Relaxed structures from a DFT study of the aqueous cleavage of the Si-O bond of Si(OH)2F-OSiH3 (a cluster model of SiO2) by HF with acetic acid; 3 further explicit waters, its parts already together

They can include metastable forms and fragments. Learned potentials proposed many of the starting structures.

The reactants' complex (2 C, 2 F, 16 H, 8 O and 2 Si atoms, singlet), relaxed in B3LYP-D4 in a continuum of water:
30
pbc="F F F"
O -0.259 1.943 -1.753
Si 1.032 0.986 -1.857
O 0.728 -0.592 -2.035
F 1.802 1.416 -3.2
O 2.058 1.271 -0.619
Si 3.397 0.598 0.112
F -2.083 1.14 -0.157
C -2.605 -3.567 -0.457
C -1.998 -2.2 -0.358
O -2.867 -1.221 -0.361
O -0.775 -2.014 -0.296
O 0.558 -0.75 1.805
O 1.018 3.248 1.184
O -0.726 1.462 1.866
H -1.016 1.661 -1.157
H 0.161 -1.066 -1.381
H 3.341 -0.875 -0.001
H 3.385 1.024 1.526
H 4.61 1.112 -0.565
H -1.343 1.352 1.041
H -1.848 -4.339 -0.277
H -3.021 -3.69 -1.47
H -3.438 -3.665 0.255
H -2.456 -0.286 -0.292
H 0.106 -1.23 1.077
H 0.444 -1.308 2.591
H 1.434 2.764 0.443
H 0.615 4.034 0.782
H -0.19 0.586 1.914
H -0.064 2.205 1.639

The products' complex (2 C, 2 F, 16 H, 8 O and 2 Si atoms, singlet), relaxed in B3LYP-D4 in a continuum of water:
30
pbc="F F F"
O -0.746 -2.25 0.747
Si -1.267 -1.97 -0.746
O -0.111 -2.042 -1.852
F -2.378 -3.037 -1.184
O 2.078 -0.532 -1.59
Si 3.448 -0.598 -2.534
F -2.046 -0.567 -0.793
C -0.915 3.174 -0.28
C 0.061 2.038 -0.239
O 0.738 1.7 -1.211
O 0.119 1.422 0.926
O 1.58 -0.697 1.155
O -2.191 -1.624 2.785
O -2.195 1.071 2.53
H -1.333 -2.033 1.552
H 0.729 -1.514 -1.764
H 3.165 -0.096 -3.901
H 3.842 -2.023 -2.582
H 4.53 0.216 -1.928
H -3.104 -1.94 2.695
H -0.819 3.795 0.622
H -1.934 2.752 -0.286
H -0.767 3.776 -1.184
H 1.622 0.348 -1.435
H 0.746 0.609 0.955
H 1.998 -0.796 0.274
H 0.869 -1.373 1.155
H -2.248 -0.632 2.743
H -1.387 1.264 2.011
H -2.083 1.559 3.36

An intermediate (2 C, 2 F, 16 H, 8 O and 2 Si atoms, singlet), relaxed in B3LYP-D4 in a continuum of water:
30
pbc="F F F"
O -2.312 0.691 -0.17
Si -2.069 -0.871 -0.759
O -2.158 -2.203 0.255
F -3.72 -1.002 -1.165
O -1.611 -1.065 -2.339
Si -0.216 -0.982 -3.206
F -0.412 -0.701 -0.25
C 3.812 1.683 -0.677
C 2.383 1.404 -0.33
O 1.567 2.286 -0.056
O 2.07 0.123 -0.353
O -0.033 0.346 3.171
O -0.635 1.93 1.287
O -0.867 -2.16 2.664
H -1.328 1.455 0.696
H -3.034 -2.614 0.294
H 0.754 -2.017 -2.772
H 0.412 0.356 -3.078
H -0.569 -1.217 -4.627
H 1.101 -0.043 -0.216
H 3.981 1.406 -1.73
H 4.045 2.744 -0.528
H 4.472 1.053 -0.061
H -3.217 1.03 -0.234
H -0.345 -0.584 2.986
H -0.442 0.599 4.013
H -0.403 1.285 2.07
H 0.203 2.045 0.733
H -1.313 -2.206 1.782
H -0.117 -2.771 2.601

An intermediate (2 C, 2 F, 16 H, 8 O and 2 Si atoms, singlet), relaxed in B3LYP-D4 in a continuum of water:
30
pbc="F F F"
O 1.607 -1.885 -2.015
Si 1.508 -0.237 -2.125
O 1.694 0.752 -0.818
F 3.099 -0.033 -2.609
O -0.325 -0.509 -1.68
Si -1.022 -1.847 -0.917
F 0.945 0.457 -3.489
C -1.324 -0.245 3.016
C -0.099 0.097 2.225
O 1.004 -0.464 2.66
O -0.129 0.824 1.225
O -1.879 1.39 -2.176
O -2.304 2.215 0.327
O 3.19 0.009 1.327
H 2.49 -2.261 -2.148
H 0.964 0.808 -0.159
H -0.222 -2.21 0.267
H -1.133 -2.977 -1.861
H -2.369 -1.387 -0.513
H -0.963 0.3 -1.906
H -1.647 -1.256 2.714
H -1.101 -0.272 4.091
H -2.132 0.464 2.799
H -3.125 1.856 0.698
H -2.094 1.774 -1.279
H -1.433 2.096 -2.671
H 1.83 -0.232 2.108
H -1.579 1.689 0.743
H 3.699 0.743 1.705
H 2.851 0.339 0.462
